Relaxed structures: Fd-3m Si(100) on P4/nmm Bi2OS2(001)

1 cell of Si(100) on 1 of Bi2OS2(001), with [01-1] along [100]; the film is strained by +2.9% and +2.9% in the plane and −2.5% along its normal. The learned potential PET-MAD placed the film on the substrate, for up to three pairs of terminations. DFT then relaxed up to 6 Å on each side of the interface, with the rest of the substrate held and the rest of the film rigid, and the same atoms of each slab alone.

The interface (Bi8H2O4S8Si17), relaxed in r2SCAN+rVV10:
39
Lattice="3.9508 0 0 0 3.9508 0 0 0 64" pbc="T T F"
S 0.004 1.98 7.138
Bi 1.967 0.002 7.481
S 1.976 0.002 9.966
Bi 0 1.975 11.301
O 0 0 12.556
O 1.975 1.975 12.556
Bi 1.975 0 13.811
S 0 1.975 15.162
Bi 0 1.975 17.666
S 1.975 0 18.027
S 0 1.975 21.005
Bi 1.975 0 21.366
S 1.975 0 23.87
Bi 0 1.975 25.221
O 0 0 26.476
O 1.975 1.975 26.476
Bi 1.975 0 27.731
S 0.001 2.049 29.247
Bi 1.976 1.851 31.192
S 0.001 1.084 33.148
Si 0.002 3.034 34.178
Si 1.978 3.089 35.492
Si 1.977 1.117 36.821
Si 0.002 1.12 38.157
Si 0.002 3.096 39.493
Si 1.977 3.096 40.818
Si 1.977 1.121 42.142
Si 0.002 1.121 43.466
Si 0.002 3.096 44.79
Si 1.977 3.096 46.114
Si 1.977 1.121 47.438
Si 0.002 1.121 48.763
Si 0.002 3.096 50.087
Si 1.978 3.098 51.407
Si 2.004 1.124 52.731
Si 0.032 1.128 54.057
Si 3.674 3.103 55.319
H 2.211 3.106 55.579
H 0.334 3.102 56.673

The strained slab of Fd-3m Si(100) alone (H2Si17), relaxed in r2SCAN+rVV10:
19
Lattice="3.9508 0 0 0 3.9508 0 0 0 35.84" pbc="T T F"
Si 0.01 0.203 6.713
Si 1.986 3.596 7.91
Si 1.984 1.635 9.261
Si 0.009 1.645 10.6
Si 0.007 3.621 11.941
Si 1.983 3.621 13.265
Si 1.983 1.645 14.589
Si 0.007 1.645 15.914
Si 0.007 3.621 17.238
Si 1.983 3.621 18.562
Si 1.983 1.645 19.886
Si 0.007 1.645 21.21
Si 0.007 3.621 22.535
Si 1.983 3.623 23.855
Si 2.009 1.649 25.179
Si 0.037 1.653 26.505
Si 3.68 3.628 27.767
H 2.217 3.631 28.026
H 0.339 3.626 29.121
